Relaxed structures from a DFT study of the reaction N2H4* → NH2NH* + H* on Mo(110) precovered with 10.7 F per nm²

They can include metastable forms and reference structures, such as a clean host or a free molecule. Learned potentials proposed many of the starting structures, and made any amorphous part.

A slab (F12Mo64), relaxed in rev-vdW-DF2 with the first 32 atoms held:
76
Lattice="10.9074 0 0 -3.6358 10.2836 0 0 0 22.5" pbc="T T F"
Mo 0 0 6
Mo 2.727 0 6
Mo 5.454 0 6
Mo 8.181 0 6
Mo -0.909 2.571 6
Mo 1.818 2.571 6
Mo 4.545 2.571 6
Mo 7.272 2.571 6
Mo -1.818 5.142 6
Mo 0.909 5.142 6
Mo 3.636 5.142 6
Mo 6.363 5.142 6
Mo -2.727 7.713 6
Mo 0 7.713 6
Mo 2.727 7.713 6
Mo 5.454 7.713 6
Mo 0.909 1.285 8.226
Mo 3.636 1.285 8.226
Mo 6.363 1.285 8.226
Mo 9.089 1.285 8.226
Mo 0 3.856 8.226
Mo 2.727 3.856 8.226
Mo 5.454 3.856 8.226
Mo 8.181 3.856 8.226
Mo -0.909 6.427 8.226
Mo 1.818 6.427 8.226
Mo 4.545 6.427 8.226
Mo 7.272 6.427 8.226
Mo -1.818 8.998 8.226
Mo 0.909 8.998 8.226
Mo 3.636 8.998 8.226
Mo 6.363 8.998 8.226
Mo 8.171 0.013 10.448
Mo 4.574 2.556 10.425
Mo -1.808 5.122 10.42
Mo 2.733 0.012 10.47
Mo -0.878 2.554 10.468
Mo 1.829 2.564 10.471
Mo 7.284 2.557 10.468
Mo 0.918 5.13 10.469
Mo 3.636 5.129 10.468
Mo 6.361 5.133 10.486
Mo -2.697 7.69 10.464
Mo -0.016 7.706 10.451
Mo 2.745 7.704 10.489
Mo 5.449 7.699 10.473
Mo -3.607 10.273 10.485
Mo 1.832 10.267 10.505
Mo 6.344 8.975 12.481
Mo 3.634 1.329 12.633
Mo 2.924 3.757 12.642
Mo 5.456 3.844 12.642
Mo 8.329 3.782 12.607
Mo -0.067 3.932 12.603
Mo 7.4 6.339 12.588
Mo 1.804 6.472 12.598
Mo 0.904 8.944 12.559
Mo 0.894 1.186 12.697
Mo 9.152 1.244 12.676
Mo 6.454 1.304 12.666
Mo -0.802 6.357 12.681
Mo 4.613 6.431 12.719
Mo -1.723 8.905 12.731
Mo 3.792 8.965 12.733
F 1.253 3.138 14.035
F 7.477 8.109 14.04
F 2.222 0.391 14.148
F 4.91 0.47 14.055
F 6.695 2.993 14.127
F 2.946 5.469 14.077
F 5.904 5.484 14.104
F 2.06 8.13 14.102
F 7.622 0.393 14.165
F 10.436 1.013 14.311
F -0.95 7.652 14.316
F 4.599 7.812 14.305
